Relaxed surfaces of VNiCo2 (P4/mmm)

Miller indices refer to the conventional cell with roughly a = 3.5 Å, c = 3.5 Å. A slab's termination, or an adsorbate's site, needn't be the most stable one. Unless it was free, the lattice is the bulk crystal's, which may come from another functional.

A (111) slab (8 Co, 4 Ni and 4 V atoms, net moment 5.1 μB), relaxed in RPBE:
16
Lattice="5.0132 0 0 2.4246 4.3879 0 0 0 20.7303" pbc="T T F"
Co 6.179 2.146 7.304
Ni 3.663 2.161 7.26
Co 4.866 4.37 7.304
V 7.413 4.373 7.373
V 2.403 1.417 9.203
Co 4.907 1.414 9.323
Co 3.611 3.611 9.323
Ni 6.119 3.61 9.373
Ni 1.155 0.681 11.358
Co 3.663 0.68 11.408
Co 2.367 2.878 11.408
V 4.871 2.874 11.528
Co 6.108 2.146 13.426
Co 4.832 4.309 13.426
V 7.299 4.306 13.357
Ni 3.611 2.13 13.47

A (111) slab with H added as an adsorbate (8 Co, 1 H, 4 Ni and 4 V atoms, net moment 4.3 μB), relaxed in RPBE with the first 8 atoms held:
17
Lattice="5.0132 0 0 2.4246 4.3879 0 0 0 20.7303" pbc="T T F"
Ni 3.663 2.161 6.01
Co 6.179 2.146 6.054
Co 4.866 4.37 6.054
V 7.413 4.373 6.123
V 2.403 1.417 7.953
Co 4.907 1.414 8.073
Co 3.611 3.611 8.073
Ni 6.119 3.61 8.123
Ni 1.154 0.68 10.126
Co 3.657 0.675 10.154
Co 2.36 2.874 10.154
V 4.864 2.869 10.267
V 7.28 4.295 12.091
Ni 3.575 2.109 12.191
Co 6.074 2.121 12.171
Co 4.794 4.29 12.171
H 5.851 3.451 13.206

A (111) slab with H added as an adsorbate (8 Co, 1 H, 4 Ni and 4 V atoms, net moment 4.2 μB), relaxed in RPBE with the first 8 atoms held:
17
Lattice="5.0132 0 0 2.4246 4.3879 0 0 0 20.7303" pbc="T T F"
Ni 3.663 2.161 6.01
Co 6.179 2.146 6.054
Co 4.866 4.37 6.054
V 7.413 4.373 6.123
V 2.403 1.417 7.953
Co 4.907 1.414 8.073
Co 3.611 3.611 8.073
Ni 6.119 3.61 8.123
Ni 1.15 0.678 10.121
Co 3.656 0.679 10.159
Co 2.362 2.872 10.159
V 4.87 2.873 10.245
V 7.275 4.292 12.086
Ni 3.582 2.113 12.228
Co 6.074 2.133 12.178
Co 4.804 4.285 12.178
H 4.847 2.859 13.164

A (111) slab with H added as an adsorbate (8 Co, 1 H, 4 Ni and 4 V atoms, net moment 5.2 μB), relaxed in RPBE with the first 8 atoms held:
17
Lattice="5.0132 0 0 2.4246 4.3879 0 0 0 20.7303" pbc="T T F"
Ni 3.663 2.161 6.01
Co 6.179 2.146 6.054
Co 4.866 4.37 6.054
V 7.413 4.373 6.123
V 2.403 1.417 7.953
Co 4.907 1.414 8.073
Co 3.611 3.611 8.073
Ni 6.119 3.61 8.123
Ni 1.153 0.68 10.099
Co 3.661 0.676 10.158
Co 2.362 2.877 10.158
V 4.872 2.874 10.26
V 7.286 4.298 12.129
Ni 3.611 2.13 12.186
Co 6.125 2.162 12.197
Co 4.855 4.314 12.197
H 1.26 0.743 13.196
